Relaxed surfaces of LaSr3Mn2AgO9 (P3)

Miller indices refer to the conventional cell with roughly a = 9.5 Å, c = 8.2 Å. A slab's termination, or an adsorbate's site, needn't be the most stable one. Unless it was free, the lattice is the bulk crystal's, which may come from another functional.

A (11-20) slab (9 Ag, 9 La, 18 Mn, 81 O and 27 Sr atoms, net moment 2 μB), relaxed in r2SCAN+U with the first 48 atoms held:
144
Lattice="8.1687 0 0 0 16.4192 0 0 0 28.4985" pbc="T T F"
O 8.031 2.566 12.644
Sr 8.132 5.3 12.56
Sr 8.132 11.125 12.57
O 0.222 13.834 12.629
Sr 4.14 16.406 12.642
O 4.32 2.614 12.673
Sr 4.14 5.501 12.668
Sr 4.14 10.931 12.69
O 3.786 13.761 12.668
O 4.033 8.21 12.795
Sr 8.132 16.413 12.87
O 2.085 3.949 13.356
O 1.813 6.834 13.392
O 6.304 9.561 13.38
O 6.096 12.482 13.399
O 6.304 6.783 13.51
O 1.813 9.638 13.482
O 2.085 1.359 13.642
O 6.096 15.017 13.631
Mn 0.797 2.737 14.247
Mn 3.398 2.737 14.247
Ag 6.177 2.737 14.247
Mn 2.791 8.21 14.247
Mn 5.356 8.21 14.247
Ag 8.138 8.21 14.247
Ag 1.993 13.683 14.247
Mn 4.78 13.683 14.247
Mn 7.393 13.683 14.247
O 4.32 4.16 14.927
O 8.031 4.21 14.901
O 0.222 12.206 14.925
O 4.033 6.952 14.972
O 4.033 9.467 14.973
O 3.786 12.277 14.968
O 4.32 1.436 15.14
O 3.786 15.01 15.104
O 8.031 1.433 15.196
O 0.222 15.008 15.186
La 2.128 5.463 15.631
Sr 6.098 10.935 15.622
O 2.085 2.901 15.742
O 6.096 13.549 15.71
La 2.128 0.174 15.916
Sr 6.098 5.656 15.919
O 1.813 8.157 15.866
O 6.304 8.285 15.851
La 2.128 10.782 15.933
Sr 6.098 16.248 15.939
O 4.131 10.793 7.812
O 3.751 5.576 7.929
O 8.085 10.818 7.92
Sr 8.124 2.935 8.038
O 0.238 5.563 7.973
Ag 6.101 10.855 7.969
Sr 0.016 13.458 8.042
O 4.036 16.413 7.988
Sr 4.168 2.597 8.12
Sr 4.016 13.792 8.1
Sr 4.077 8.23 8.224
Sr 8.127 8.248 8.303
O 6.36 1.375 8.652
O 6.078 4.269 8.706
O 6.259 14.822 8.702
O 1.865 1.637 8.813
O 2.055 12.196 8.786
O 1.751 15.004 8.779
O 6.096 6.894 8.913
O 2.027 9.452 8.968
Ag 1.996 5.823 9.149
Mn 2.785 0.041 9.421
Mn 5.383 16.362 9.386
Mn 4.77 5.446 9.46
Mn 7.358 5.466 9.506
Mn 3.372 10.944 9.482
Ag 8.148 16.404 9.504
Mn 0.785 10.933 9.554
O 4.306 12.347 10.145
O 4.1 1.241 10.173
O 0.192 4.007 10.2
O 3.762 4.063 10.165
O 8.033 12.4 10.217
O 4.014 15.167 10.167
O 3.646 6.748 10.297
O 4.309 9.592 10.329
O 0.317 6.756 10.39
O 8.014 9.599 10.481
Sr 6.101 2.687 10.927
La 2.108 13.669 10.933
O 6.33 0.003 11.044
O 6.065 5.383 10.979
O 2.093 11.054 11.048
O 1.852 0.034 11.115
Sr 6.081 13.81 11.149
La 2.126 2.563 11.178
Sr 6.099 8.116 11.222
La 2.09 8.449 11.234
Sr 8.086 2.919 17.261
Sr 8.112 13.542 17.309
Sr 4.162 2.748 17.355
O 0.227 5.563 17.384
Sr 4.164 8.191 17.352
O 7.919 10.848 17.441
Sr 4.142 13.694 17.357
O 4.006 0.023 17.505
O 3.758 5.548 17.457
O 4.345 10.85 17.451
Sr 8.126 8.225 17.58
O 6.298 1.38 18.097
O 2.095 12.16 18.117
O 1.796 15.073 18.129
O 1.819 1.506 18.2
O 6.064 4.266 18.178
O 6.259 15.011 18.225
O 2.215 9.436 18.317
O 6.112 6.79 18.382
Mn 2.798 0.011 18.99
Mn 5.333 0.047 18.972
Mn 7.406 5.44 19.044
Ag 1.998 5.516 19.032
Mn 3.396 10.923 19.036
Mn 4.769 5.486 19.071
Ag 6.151 10.945 19.098
Mn 0.666 11.01 19.098
Ag 8.119 0.024 19.333
O 4.035 1.339 19.655
O 0.171 3.827 19.682
O 4.287 12.428 19.699
O 3.993 15.161 19.687
O 3.775 4.023 19.752
O 8.146 12.992 19.822
O 0.264 6.799 19.86
O 3.817 6.883 19.889
O 7.966 9.518 19.907
O 4.318 9.593 19.947
Sr 6.033 2.769 20.242
La 2.113 13.611 20.157
La 2.054 2.54 20.296
O 6.109 5.364 20.449
La 2.09 8.505 20.382
O 6.244 0.106 20.545
Sr 6.122 7.934 20.533
O 2.057 11.028 20.459
Sr 6.078 14.007 20.455
O 1.827 0.118 20.56

A (10-10) slab (6 Ag, 6 La, 12 Mn, 54 O and 18 Sr atoms, net moment 2 μB), relaxed in r2SCAN+U with the first 40 atoms held:
96
Lattice="8.1687 0 0 0 9.4796 0 0 0 31.9659" pbc="T T F"
La 2.128 7.81 12.043
O 4.033 4.013 13.126
O 2.085 0.605 13.228
O 6.304 5.607 13.221
O 1.813 5.504 13.297
O 8.031 8.531 13.303
O 4.32 8.587 13.305
O 8.031 1.603 14.435
La 2.128 3.054 14.441
O 4.32 1.573 14.483
Mn 0.797 0 14.606
Mn 3.398 0 14.606
Ag 6.177 0 14.606
Sr 6.098 3.365 14.594
Sr 4.14 6.297 14.591
Sr 8.132 6.416 14.785
O 2.085 7.984 14.77
O 2.085 0.89 15.818
O 3.786 4.018 15.936
O 0.222 4.062 15.866
O 4.32 8.799 16.03
O 6.096 5.588 16.142
O 8.031 8.826 16.079
Sr 8.132 1.687 17.169
O 6.096 3.276 17.208
Ag 1.993 4.74 17.342
Mn 4.78 4.74 17.342
Mn 7.393 4.74 17.342
La 2.128 8.095 17.333
Sr 4.14 1.579 17.37
O 3.786 6.318 17.42
O 0.222 6.357 17.493
Sr 6.098 7.807 17.525
O 6.304 0.737 18.652
O 1.813 0.855 18.703
O 0.222 3.8 18.668
O 3.786 3.883 18.67
O 6.096 5.356 18.677
O 4.033 8.754 18.821
Sr 6.098 3.048 19.907
O 3.808 4.42 7.893
O 6.08 0.961 8.074
O 8.162 4.251 8.216
Sr 5.945 3.318 8.698
La 2.032 3.519 8.842
Sr 8.008 6.371 9.017
O 6.083 8.057 8.964
Mn 4.805 0.042 9.057
Mn 7.321 0.085 9.125
O 3.493 1.436 9.087
O 0.464 1.48 9.206
Sr 4.2 6.251 9.271
Ag 1.971 0.24 9.544
O 3.47 8.504 10.064
O 0.467 8.547 10.216
O 1.839 5.654 10.441
O 6.293 5.529 10.46
O 4.069 3.997 10.629
O 6.055 0.573 10.749
Mn 2.789 4.732 11.839
Sr 6.104 7.805 11.777
Sr 8.053 1.498 11.886
Sr 4.214 1.732 11.858
O 1.802 3.155 11.866
Mn 5.364 4.736 11.869
Ag 8.151 4.79 11.856
O 4.027 6.231 11.862
O 6.329 3.191 12.014
O 1.783 7.903 19.844
Sr 0.037 6.238 20.038
Ag 8.114 0.035 20.084
O 4.038 1.473 20.096
La 2.093 3.072 20.132
Sr 4.025 6.464 20.052
Mn 2.768 9.462 20.069
Mn 5.345 9.461 20.124
O 6.3 7.886 20.177
O 2.118 5.221 21.096
O 3.989 8.714 21.315
O 1.799 0.837 21.439
O 6.26 0.833 21.553
O 7.724 3.755 21.789
O 4.7 3.696 21.975
Ag 6.199 4.939 22.385
Sr 3.988 1.446 22.683
O 7.725 6.183 22.679
Mn 0.854 4.784 22.794
O 4.651 6.134 22.781
Sr 0.086 1.57 22.941
O 2.081 3.283 22.919
Mn 3.362 4.735 22.869
Sr 6.12 8.154 23.069
La 2.19 8.025 23.239
O 0.221 8.927 23.737
O 2.09 5.685 23.853
O 3.917 9.057 24.072

A (10-11) slab (6 Ag, 6 La, 12 Mn, 54 O and 18 Sr atoms, net moment 0.5 μB), relaxed in r2SCAN+U with the first 32 atoms held:
96
Lattice="9.4796 0 0 4.7398 11.5812 0 0 0 26.9309" pbc="T T F"
Mn 4.74 6.218 11.35
O 11.084 10.155 11.533
Sr 7.923 6.753 11.866
O 3.167 6.956 11.917
O 0.939 1.099 11.963
Ag 9.48 3.288 12.284
La 6.125 3.39 12.373
O 8.613 9.25 12.433
O 10.201 5.549 12.564
Ag 9.48 11.502 12.78
Sr 12.843 11.502 12.771
O 5.42 5.86 13.008
O 3.885 2.197 13.117
Sr 10.855 8.131 13.256
Ag 4.74 8.179 13.32
O 7.901 4.497 13.611
O 5.689 10.41 13.715
Sr 3.161 4.783 13.826
O 6.359 1.258 14.05
Mn 9.48 5.254 14.26
O 8.632 7.032 14.346
La 1.669 1.32 14.433
O 10.336 3.611 14.492
O 12.616 9.607 14.514
Mn 4.74 1.911 14.78
O 5.465 3.678 14.774
Sr 7.803 9.43 14.832
O 3.976 0.209 15.095
O 10.943 6.277 15.098
O 8.875 0.449 15.238
Sr 6.412 6.053 15.323
Mn 4.74 10.146 15.297
O 12.607 10.46 7.963
O 5.874 4.797 8.054
Sr 7.822 10.621 8.276
O 5.632 9.531 8.356
O 11.04 6.959 8.467
O 8.635 1.303 8.648
Mn 4.601 11.077 8.562
La 6.271 7.123 8.8
O 3.252 3.804 8.871
Sr 7.85 3.685 9.025
O 10.151 9.518 8.974
O 8.565 6.146 9.073
Mn 9.561 7.67 9.055
O 1.48 0.498 9.308
Mn 4.819 4.352 9.408
O 4.162 6.271 9.513
Sr 6.492 0.347 9.565
Sr 12.501 8.643 9.678
O 7.978 8.676 9.744
O 5.511 2.689 9.85
O 10.152 3.128 10.111
La 11.33 5.326 10.147
Mn 9.535 1.376 10.299
O 13.65 11.015 10.351
O 8.763 11.262 10.45
Sr 3.079 2.013 10.61
O 6.3 5.214 10.608
O 10.102 7.713 10.769
Mn 9.472 9.572 10.773
O 5.646 7.831 11.062
O 7.891 1.911 11.18
O 3.922 4.434 11.324
Sr 6.425 10.214 11.281
O 3.297 2.787 15.712
Sr 7.9 2.86 15.716
O 5.424 8.434 15.723
O 10.242 8.832 15.817
Mn 9.54 7.103 16.144
O 8.829 5.271 16.171
La 11.163 11.151 16.168
O 4.021 5.386 16.315
O 6.239 10.971 16.266
O 5.501 1.892 16.545
Sr 12.502 7.679 16.494
Mn 4.79 3.727 16.625
O 0.865 1.991 16.947
Sr 11.18 4.359 16.94
O 7.99 7.875 17.057
O 13.379 10.131 17.072
Mn 9.519 0.365 17.181
O 6.425 4.263 17.346
Sr 3.124 0.975 17.57
O 10.41 6.76 17.71
O 7.968 1.142 17.754
Ag 9.167 9.421 18.045
La 5.984 9.13 18.066
O 3.982 3.402 18.306
O 9.921 11.336 18.268
Sr 7.896 5.899 18.461
O 5.672 11.551 18.74
Sr 6.097 1.969 18.858
Ag 4.67 5.391 18.963
O 5.807 7.163 19.012
Ag 9.511 2.102 19.337

A (2-1-11) slab (9 Ag, 9 La, 18 Mn, 81 O and 27 Sr atoms), relaxed in r2SCAN+U with the first 48 atoms held:
144
Lattice="12.5136 0 0 1.7418 12.3918 0 0 0 27.329" pbc="T T F"
Mn 10.158 5.204 11.92
Ag 1.722 1.497 12.294
O 4.152 1.786 12.48
Sr 10.595 1.943 12.459
O 8.845 3.885 12.534
O 2.278 3.873 12.558
O 7.977 12.167 12.585
Sr 6.989 5.848 12.733
Mn 7.595 10.228 12.709
Sr 3.174 10.253 12.716
O 13.683 8.372 12.844
O 9.568 10.118 12.832
O 5.77 10.594 12.806
O 14.123 12.376 12.761
Sr 6.82 2.339 13.021
O 11.521 4.433 13.007
Sr 3.249 6.43 13.041
Sr 12.188 10.578 12.999
O 8.829 0.26 13.117
O 4.924 4.281 13.077
O 7.48 8.401 13.061
O 9.584 6.461 13.233
Ag 11.966 6.775 13.309
Mn 3.564 3.098 13.71
Mn 9.292 11.703 14.014
La 4.408 0.193 14.575
O 2.347 1.971 14.62
O 3.239 8.477 14.635
O 7.761 10.59 14.649
O 5.298 6.397 14.723
Mn 1.272 8.357 14.708
La 0.805 4.108 14.835
O 7.072 4.257 14.835
O 1.272 6.494 14.833
La 9.513 8.499 14.821
O 1.488 10.313 14.836
Sr 9.598 4.488 14.931
Sr 5.772 8.881 14.94
O 11.294 2.34 14.953
O 4.925 2.615 14.961
O 3.275 4.512 14.962
Mn 5.238 4.553 14.997
O 11.941 8.513 14.95
O 6.961 0.686 15.066
O 4.142 11.052 15.121
Sr 0.448 0.381 15.199
O 10.41 10.951 15.25
Ag 9.365 0.889 15.409
Mn 4.857 0.568 8.195
Ag 10.726 8.861 8.216
O 5.416 11.614 8.29
O 12.811 9.426 8.497
Sr 7.218 9.65 8.51
Ag 7.203 1.943 8.56
O 2.572 7.492 8.63
O 8.885 7.814 8.606
O 8.221 12.262 8.638
O 8.409 3.802 8.666
O 11.101 11.721 8.682
O 4.181 5.484 8.767
Mn 2.205 5.592 8.828
Sr 10.38 5.745 8.788
O 12.933 5.854 8.814
Sr 1.733 1.38 8.869
Sr 3.185 10.048 8.949
O 13.95 12.088 8.91
Sr 10.405 1.564 9.043
O 5.346 8.119 8.968
O 2.082 3.786 9.085
Sr 6.731 5.913 9.065
O 4.084 1.776 9.304
Mn 12.451 10.877 9.54
Mn 4.012 7.118 9.811
La 13.29 7.974 10.371
Mn 8.453 3.715 10.549
O 10.426 3.862 10.502
O 12.509 1.78 10.585
La 4.197 3.847 10.637
O 2.463 5.954 10.598
O 11.284 9.832 10.637
O 8.499 1.867 10.65
O 6.617 3.822 10.722
O 8.657 5.688 10.72
La 9.786 11.833 10.712
O 3.542 12.02 10.711
O 7.714 10.148 10.817
O 13.92 10.386 10.794
Sr 12.931 4.241 10.894
O 3.444 8.485 10.937
O 12.289 12.328 10.876
Mn 14.183 12.284 10.859
O 11.28 6.44 11.017
Sr 5.958 12.212 10.981
O 5.176 6.331 11.071
Sr 9.393 8.168 11.143
Ag 5.774 8.626 11.333
Mn 2.982 9.862 15.952
Ag 7.064 6.104 16.402
O 9.416 6.358 16.613
Sr 3.391 6.488 16.554
O 1.717 8.541 16.649
O 11.55 4.407 16.725
O 4.601 0.564 16.844
Sr 6.725 2.466 16.79
Mn 11.161 2.476 16.826
O 7.465 8.484 16.752
O 0.601 2.312 16.902
O 9.329 2.788 16.867
O 5.194 4.602 16.869
Sr 12.232 10.505 16.897
Sr 3.202 2.819 17.086
O 1.664 4.818 17.125
O 10.156 8.851 17.056
O 11.071 0.643 17.244
Sr 12.079 7.002 17.247
O 4.379 9.23 17.167
Sr 8.598 10.913 17.275
O 2.554 11.132 17.409
Mn 8.929 7.715 17.893
Ag 4.523 11.118 17.992
Mn 12.927 3.992 18.152
O 6.649 0.571 18.54
Mn 4.869 0.646 18.596
La 9.648 4.794 18.644
O 7.56 6.567 18.745
O 6.357 10.986 18.727
O 2.843 0.512 18.842
O 4.865 2.401 18.818
O 11.322 2.826 18.767
La 6.237 8.471 18.789
O 10.708 11.065 18.819
La 0.519 1.075 18.886
Sr 8.958 1.135 18.931
Sr 2.266 8.901 18.949
O 12.466 9 18.933
O 10.277 7.228 19.046
O 4.084 6.996 19.145
O 8.592 9.116 19.123
O 1.532 3.038 19.221
O 7.957 3.538 19.196
Sr 5.829 4.668 19.23
O 12.628 5.41 19.175
Mn 10.626 9.237 19.191
Ag 2.216 5.902 19.479
